Relaxed surfaces of Si8Ti7MnFe16 (I4mm)

Miller indices refer to the conventional cell with roughly a = 8.0 Å, c = 11.3 Å. A slab's termination, or an adsorbate's site, needn't be the most stable one. Unless it was free, the lattice is the bulk crystal's, which may come from another functional.

A (100) slab (48 Fe, 3 Mn, 24 Si and 21 Ti atoms, net moment 0.4 μB), relaxed in r2SCAN with the first 32 atoms held:
96
Lattice="7.977 0 0 0 11.2716 0 0 0 24.716" pbc="T T F"
Ti 3.989 0.006 11.339
Fe 1.993 1.409 11.339
Fe 5.984 1.409 11.339
Si 0 2.82 11.339
Si 3.989 2.815 11.339
Fe 2.039 4.258 11.339
Fe 5.938 4.258 11.339
Ti 0 5.633 11.339
Si 3.989 5.656 11.339
Fe 2.027 7.002 11.339
Fe 5.95 7.002 11.339
Mn 3.989 8.426 11.339
Si 0 8.456 11.339
Fe 1.988 9.872 11.339
Fe 5.989 9.872 11.339
Ti 0 11.269 11.339
Fe 3.989 1.409 13.334
Ti 2.003 2.82 13.324
Ti 5.974 2.82 13.324
Fe 0 4.236 13.327
Fe 3.989 4.258 13.288
Si 1.987 5.632 13.34
Si 5.99 5.632 13.34
Fe 0 7.045 13.331
Fe 3.989 7.002 13.3
Ti 1.985 8.456 13.342
Ti 5.992 8.456 13.342
Fe 3.989 9.872 13.339
Si 2.002 11.267 13.325
Si 5.975 11.267 13.325
Fe 0 1.366 13.365
Fe 0 9.894 13.377
Mn 0 2.753 7.158
Fe 2.053 4.146 7.235
Fe 5.924 4.146 7.235
Ti 3.989 11.265 7.18
Fe 2.005 1.321 7.31
Fe 5.972 1.321 7.31
Ti 0 5.642 7.258
Ti 3.989 5.648 7.31
Fe 2 7.148 7.314
Fe 5.977 7.148 7.314
Fe 1.938 9.913 7.288
Fe 6.039 9.913 7.288
Si 0 0.064 7.355
Si 3.989 2.78 7.385
Si 0 8.381 7.417
Si 3.989 8.459 7.395
Fe 0 1.365 9.324
Fe 3.989 1.375 9.318
Ti 1.989 2.829 9.335
Ti 5.988 2.829 9.335
Fe 0 4.249 9.289
Si 1.975 5.631 9.273
Si 6.002 5.631 9.273
Fe 0 7.023 9.346
Ti 1.99 8.453 9.341
Ti 5.987 8.453 9.341
Fe 0 9.896 9.303
Fe 3.989 9.9 9.295
Si 2.005 -0.001 9.406
Si 5.972 -0.001 9.406
Fe 3.989 4.282 9.378
Fe 3.989 6.98 9.361
Si 0 0.047 15.19
Si 3.989 2.807 15.342
Ti 0 5.618 15.342
Ti 3.989 5.66 15.308
Si 0 8.409 15.346
Fe 1.93 9.884 15.344
Fe 6.047 9.884 15.344
Ti 3.989 11.253 15.308
Fe 1.965 1.386 15.35
Fe 6.012 1.386 15.35
Mn 0 2.801 15.401
Fe 2.018 4.202 15.357
Fe 5.959 4.202 15.357
Fe 1.991 7.078 15.362
Fe 5.986 7.078 15.362
Si 3.989 8.476 15.358
Fe 0 10.063 17.135
Fe 0 1.243 17.274
Fe 3.989 1.331 17.288
Fe 3.989 4.369 17.289
Si 1.976 5.633 17.323
Si 6.001 5.633 17.323
Fe 3.989 9.909 17.32
Ti 2.039 2.803 17.424
Ti 5.938 2.803 17.424
Fe 0 4.263 17.447
Fe 0 6.961 17.376
Fe 3.989 7.011 17.368
Ti 1.922 8.531 17.42
Ti 6.055 8.531 17.42
Si 2.078 11.263 17.396
Si 5.899 11.263 17.396

A (112) slab (48 Fe, 3 Mn, 24 Si and 21 Ti atoms, net moment 21.9 μB), relaxed in r2SCAN with the first 32 atoms held:
96
Lattice="7.9736 0 0 0 11.2812 0 0 0 24.7279" pbc="T T F"
Fe 7.958 1.387 11.337
Fe 7.958 9.894 11.337
Mn 1.972 0 11.364
Si 5.968 0 11.388
Fe 3.994 1.414 11.387
Ti 1.993 2.833 11.385
Ti 5.977 2.82 11.381
Fe 7.971 4.229 11.384
Fe 3.985 4.262 11.428
Si 1.99 5.641 11.382
Si 5.983 5.641 11.373
Fe 3.985 7.019 11.428
Fe 7.971 7.052 11.384
Ti 1.993 8.448 11.385
Ti 5.977 8.461 11.381
Fe 3.994 9.867 11.387
Ti 3.988 0 13.381
Ti 7.963 0 13.388
Fe 1.993 1.414 13.386
Fe 5.977 1.411 13.376
Si 3.98 2.81 13.374
Si 7.972 2.82 13.378
Fe 2.034 4.262 13.376
Fe 5.93 4.253 13.363
Ti 0.008 5.641 13.369
Si 3.998 5.641 13.391
Fe 2.034 7.019 13.376
Fe 5.93 7.028 13.363
Si 3.98 8.471 13.374
Si 7.972 8.461 13.378
Fe 1.993 9.867 13.386
Fe 5.977 9.87 13.376
Mn 5.926 5.641 7.137
Si 2.084 0 7.314
Si 5.885 0 7.332
Ti 1.983 2.763 7.282
Ti 5.981 2.786 7.308
Fe 3.914 4.211 7.33
Fe 0.05 4.314 7.347
Fe 0.05 6.967 7.347
Fe 3.914 7.07 7.33
Ti 1.983 8.518 7.282
Ti 5.981 8.496 7.308
Fe 3.983 1.362 7.417
Si 2.032 5.641 7.402
Fe 3.983 9.919 7.417
Fe 7.97 1.183 7.559
Fe 7.97 10.098 7.559
Fe 1.916 1.411 9.328
Fe 5.973 4.197 9.34
Fe 5.973 7.085 9.34
Fe 1.916 9.87 9.328
Ti 3.981 0 9.408
Fe 6.034 1.379 9.362
Si 3.981 2.812 9.4
Si 7.965 2.862 9.369
Fe 1.994 4.204 9.365
Ti 3.995 5.641 9.381
Ti 7.956 5.641 9.364
Fe 1.994 7.078 9.365
Si 7.965 8.419 9.369
Si 3.981 8.469 9.4
Fe 6.034 9.902 9.362
Si 0.023 0 9.582
Si 1.989 0 15.341
Si 5.975 0 15.348
Fe 3.952 4.266 15.348
Fe 3.952 7.015 15.348
Fe 3.993 1.385 15.389
Fe 7.955 1.375 15.397
Ti 1.995 2.796 15.35
Ti 5.972 2.842 15.396
Fe 0.029 4.246 15.391
Si 1.974 5.641 15.405
Mn 5.964 5.641 15.445
Fe 0.029 7.035 15.391
Ti 5.972 8.439 15.396
Ti 1.995 8.485 15.35
Fe 3.993 9.896 15.389
Fe 7.955 9.906 15.397
Si 7.95 0 17.325
Si -0.001 2.87 17.321
Fe 1.993 4.105 17.336
Fe 1.993 7.176 17.336
Si -0.001 8.412 17.321
Ti 3.997 0 17.374
Si 3.971 2.802 17.366
Ti 3.868 5.641 17.427
Si 3.971 8.479 17.366
Fe 1.919 1.341 17.467
Fe 6.04 1.383 17.464
Ti 0.1 5.641 17.46
Fe 1.919 9.94 17.467
Fe 6.04 9.898 17.464
Fe 5.96 4.218 17.621
Fe 5.96 7.063 17.621

A (101) slab (32 Fe, 2 Mn, 16 Si and 14 Ti atoms, net moment 2.7 μB), relaxed in r2SCAN with the first 20 atoms held:
64
Lattice="7.9736 0 0 -3.9834 6.9073 0 0 0 27.7227" pbc="T T F"
Fe 1.987 1.157 12.215
Fe 5.977 1.153 12.226
Fe 3.981 4.608 12.215
Fe -0.006 4.609 12.27
Si -0.01 2.3 13.021
Si 3.982 2.306 13.031
Si -2 5.762 13.028
Si 1.993 5.767 13.021
Fe 7.964 0.005 13.845
Fe 1.94 3.485 13.845
Fe -1.956 3.485 13.861
Fe -0.006 6.861 13.861
Ti 1.987 1.145 14.651
Ti 5.97 1.157 14.656
Si 0.008 4.602 14.669
Ti 3.991 4.614 14.651
Fe -0.022 2.354 15.447
Fe 1.94 5.751 15.447
Fe 3.988 2.303 15.472
Fe -1.956 5.736 15.453
Fe 2.261 1.302 7.528
Ti -0.075 2.473 8.12
Ti -2.049 5.558 8.093
Ti 2.019 5.605 8.095
Si 4.191 2.475 8.211
Fe 0.074 0.008 8.911
Fe 3.891 0.086 8.876
Fe 2.021 3.368 8.933
Fe -1.982 3.493 9.076
Mn 5.966 1.145 9.567
Si 0 4.627 9.763
Si 3.991 4.616 9.776
Si 1.953 1.132 9.897
Fe 0.004 2.327 10.537
Fe 1.995 5.727 10.484
Fe 3.96 2.319 10.588
Fe -1.99 5.753 10.557
Ti 3.994 0.002 11.394
Ti 7.95 0.006 11.385
Ti 1.986 3.463 11.408
Ti 5.976 3.452 11.445
Si 3.975 0.017 16.305
Si 7.959 0 16.286
Mn 1.969 3.475 16.281
Si 5.955 3.457 16.296
Fe -0.015 4.625 17.029
Fe 5.966 1.146 17.085
Fe 1.984 1.156 17.083
Fe 3.981 4.619 17.1
Ti -0.034 2.304 17.899
Ti 3.988 2.305 17.922
Ti -2.002 5.767 17.903
Ti 1.981 5.777 18.031
Fe 0.01 0.011 18.782
Fe 3.944 0.007 18.804
Fe 1.978 3.479 18.763
Fe 5.966 3.415 18.923
Si 0.023 4.649 19.442
Si 5.969 1.059 19.466
Si 1.97 1.226 19.479
Si 3.938 4.66 19.476
Fe -0.094 2.357 20.265
Fe 4.049 2.354 20.285
Fe -1.993 5.797 20.279

A (110) slab (32 Fe, 2 Mn, 16 Si and 14 Ti atoms, net moment 1.8 μB), relaxed in r2SCAN with the first 32 atoms held:
64
Lattice="7.9736 0 0 0.0068 7.9736 0 0 0 24.5882" pbc="T T F"
Ti 3.998 0.007 10.183
Si 1.999 2.004 10.183
Si 5.98 1.995 10.183
Ti 3.995 3.982 10.183
Ti 7.97 3.976 10.183
Mn 1.979 6 10.183
Si 5.975 5.976 10.183
Si 0.021 7.959 10.183
Fe 1.947 0.014 11.571
Fe 6.025 0 11.562
Fe 0.001 1.949 11.562
Fe 3.988 1.993 11.595
Fe 2 3.977 11.598
Fe 5.984 3.988 11.595
Fe 4.001 5.977 11.598
Fe 7.965 6.027 11.571
Si 7.971 0.003 13.014
Ti 1.993 1.995 13.004
Ti 5.984 1.992 12.991
Si 0.005 3.985 13.004
Si 3.987 3.99 12.993
Ti 2 5.978 13.017
Ti 5.983 5.982 13.004
Si 3.995 7.972 13.004
Fe 1.994 0.001 14.413
Fe 0.011 1.99 14.41
Fe 3.975 2.04 14.437
Fe 2.041 3.987 14.445
Fe 5.937 4.001 14.437
Fe 3.991 5.936 14.445
Fe 7.978 5.98 14.413
Fe 5.99 7.964 14.41
Ti 1.978 1.958 7.225
Ti 6.021 5.998 7.225
Ti 6.002 1.974 7.284
Ti 1.973 6.006 7.302
Si 3.992 0.003 7.432
Si 7.958 0.016 7.352
Si 4 3.977 7.394
Si 7.974 3.981 7.432
Fe 1.93 0.047 8.744
Fe 3.993 1.987 8.718
Fe 1.994 3.935 8.683
Fe 5.99 3.982 8.718
Fe 4.044 5.983 8.683
Fe 7.931 6.043 8.744
Fe 6.035 0.006 8.766
Fe 7.969 1.938 8.766
Si 1.955 6.024 15.746
Ti 3.993 0.006 15.845
Si 1.933 1.958 15.768
Si 4.069 3.908 15.786
Ti 7.971 3.981 15.845
Si 6.02 6.042 15.768
Ti 7.957 0.017 15.903
Mn 5.954 2.021 16.036
Fe 2.134 4.103 17.313
Fe 3.875 5.843 17.313
Fe 3.643 2.049 17.359
Fe 5.928 4.332 17.359
Fe 0.11 5.914 17.467
Fe 2.066 7.869 17.467
Fe 0.072 1.906 17.577
Fe 6.074 7.903 17.577
